Relaxed structures: Au(111) on Sr-ended SrHfO3(101) (orthorhombic perovskite structure)

The metal film is strained to fit the substrate, and the learned potential PET-MAD placed it. DFT then relaxed the substrate's upper half and the film's two nearest planes, with the rest of the film rigid.

The substrate's slab alone (24 Hf, 72 O and 24 Sr atoms), relaxed in r2SCAN+rVV10:
120
Lattice="0 8.1393 0 -16.3127 0 0 0 0 31.4506" pbc="T T F"
O -14.279 2.038 5.5
O -6.122 2.038 5.5
O -10.022 6.107 5.634
O -1.865 6.107 5.634
O -12.189 4.129 5.71
O -4.033 4.129 5.71
O -12.189 8.087 5.711
O -4.033 8.087 5.711
Hf -14.206 0.064 5.914
Hf -6.05 0.064 5.914
Hf -14.206 4.012 5.914
Hf -6.05 4.012 5.914
Hf -10.172 4.103 5.939
Hf -2.015 4.103 5.939
Hf -10.172 8.111 5.939
Hf -2.015 8.111 5.939
O -16.268 0.047 6.132
O -8.111 0.047 6.132
O -10.167 2.037 6.119
O -2.011 2.037 6.119
O -16.268 4.029 6.132
O -8.111 4.029 6.132
O -14.287 6.108 6.062
O -6.13 6.108 6.062
Sr -12.261 6.106 7.646
Sr -4.105 6.106 7.646
Sr -16.299 6.106 7.68
Sr -8.143 6.106 7.68
O -14 0.319 7.849
O -5.844 0.319 7.849
Sr -16.205 2.038 7.773
Sr -8.049 2.038 7.773
O -13.999 3.756 7.849
O -5.843 3.756 7.849
Sr -12.064 2.037 7.86
Sr -3.907 2.037 7.86
O -10.411 4.36 7.866
O -2.255 4.36 7.866
O -10.41 7.851 7.866
O -2.254 7.851 7.866
O -9.921 2.035 9.518
O -1.764 2.035 9.518
O -13.878 6.105 9.631
O -5.722 6.105 9.631
O -16.262 4.385 9.659
O -8.105 4.385 9.659
O -16.262 7.824 9.66
O -8.106 7.824 9.66
Hf -14.231 0.005 9.916
Hf -10.134 0.008 9.923
Hf -6.075 0.005 9.916
Hf -1.977 0.008 9.923
Hf -14.231 4.066 9.915
Hf -10.134 4.063 9.923
Hf -6.074 4.066 9.915
Hf -1.978 4.063 9.923
O -14.573 2.035 10.115
O -6.416 2.035 10.115
O -12.185 0.301 10.154
O -4.029 0.301 10.154
O -12.185 3.768 10.154
O -4.029 3.768 10.154
O -10.372 6.104 10.237
O -2.215 6.104 10.237
Sr -12.3 6.105 11.825
Sr -8.174 6.105 11.783
Sr -4.144 6.105 11.825
Sr -0.018 6.105 11.783
O -9.904 0.316 11.934
O -1.747 0.316 11.934
O -9.904 3.755 11.934
O -1.747 3.755 11.934
O -14.447 4.372 11.94
O -6.29 4.372 11.94
O -14.447 7.838 11.94
O -6.291 7.838 11.94
Sr -12.066 2.035 11.977
Sr -3.909 2.035 11.977
Sr -16.172 2.035 12.051
Sr -8.016 2.035 12.051
O -13.914 2.035 13.694
O -5.757 2.035 13.694
O -9.741 6.105 13.735
O -1.584 6.105 13.735
O -12.177 4.447 13.787
O -4.02 4.447 13.787
O -12.176 7.763 13.787
O -4.02 7.763 13.787
Hf -10.142 0.013 14.013
Hf -1.986 0.013 14.013
Hf -14.213 4.091 14.027
Hf -10.142 4.058 14.013
Hf -6.056 4.091 14.027
Hf -1.986 4.058 14.013
Hf -14.213 8.119 14.027
Hf -6.056 8.119 14.027
O -16.25 0.373 14.178
O -8.094 0.373 14.178
O -10.564 2.035 14.175
O -2.408 2.035 14.175
O -16.25 3.698 14.178
O -8.094 3.698 14.178
O -14.524 6.105 14.372
O -6.368 6.105 14.372
Sr -12.159 6.105 15.809
Sr -8.392 6.105 15.838
Sr -4.003 6.105 15.809
Sr -0.236 6.105 15.838
Sr -12.252 2.036 15.936
Sr -4.096 2.036 15.936
O -14.031 0.348 16.026
O -5.875 0.348 16.026
Sr -15.943 2.035 15.951
Sr -7.787 2.035 15.951
O -14.032 3.724 16.026
O -5.875 3.724 16.026
O -10.268 4.402 16.007
O -2.112 4.402 16.007
O -10.268 7.808 16.007
O -2.112 7.808 16.007

The strained film alone (68 Au atoms), relaxed in r2SCAN+rVV10:
68
Lattice="0 8.1393 0 -16.3127 0 0 0 0 31.4506" pbc="T T F"
Au -13.686 0.221 18.51
Au -0.252 0.7 18.51
Au -3.131 1.179 18.51
Au -6.01 1.657 18.51
Au -8.888 2.136 18.51
Au -11.767 2.615 18.51
Au -14.646 3.094 18.51
Au -1.212 3.573 18.51
Au -4.091 4.051 18.51
Au -6.969 4.53 18.51
Au -9.848 5.009 18.51
Au -12.727 5.488 18.51
Au -15.605 5.966 18.51
Au -2.171 6.445 18.51
Au -5.05 6.924 18.51
Au -7.929 7.403 18.51
Au -10.807 7.881 18.51
Au -1.84 0.006 20.778
Au -4.719 0.484 20.778
Au -7.597 0.963 20.778
Au -10.476 1.442 20.778
Au -13.355 1.921 20.778
Au -16.233 2.399 20.778
Au -2.8 2.878 20.778
Au -5.678 3.357 20.778
Au -8.557 3.836 20.778
Au -11.436 4.315 20.778
Au -14.314 4.793 20.778
Au -0.88 5.272 20.778
Au -3.759 5.751 20.778
Au -6.638 6.23 20.778
Au -9.517 6.708 20.778
Au -12.395 7.187 20.778
Au -15.274 7.666 20.778
Au -9.184 0.276 23.019
Au -12.063 0.755 23.019
Au -14.941 1.233 23.019
Au -1.507 1.712 23.019
Au -4.386 2.191 23.019
Au -7.265 2.67 23.019
Au -10.144 3.148 23.019
Au -13.022 3.627 23.019
Au -15.901 4.106 23.019
Au -2.467 4.585 23.019
Au -5.346 5.064 23.019
Au -8.224 5.542 23.019
Au -11.103 6.021 23.019
Au -13.982 6.5 23.019
Au -0.548 6.979 23.019
Au -3.427 7.457 23.019
Au -6.305 7.936 23.019
Au -13.662 0.116 25.386
Au -0.228 0.595 25.386
Au -3.107 1.074 25.386
Au -5.985 1.553 25.386
Au -8.864 2.031 25.386
Au -11.743 2.51 25.386
Au -14.622 2.989 25.386
Au -1.188 3.468 25.386
Au -4.066 3.946 25.386
Au -6.945 4.425 25.386
Au -9.824 4.904 25.386
Au -12.702 5.383 25.386
Au -15.581 5.862 25.386
Au -2.147 6.34 25.386
Au -5.026 6.819 25.386
Au -7.905 7.298 25.386
Au -10.783 7.777 25.386
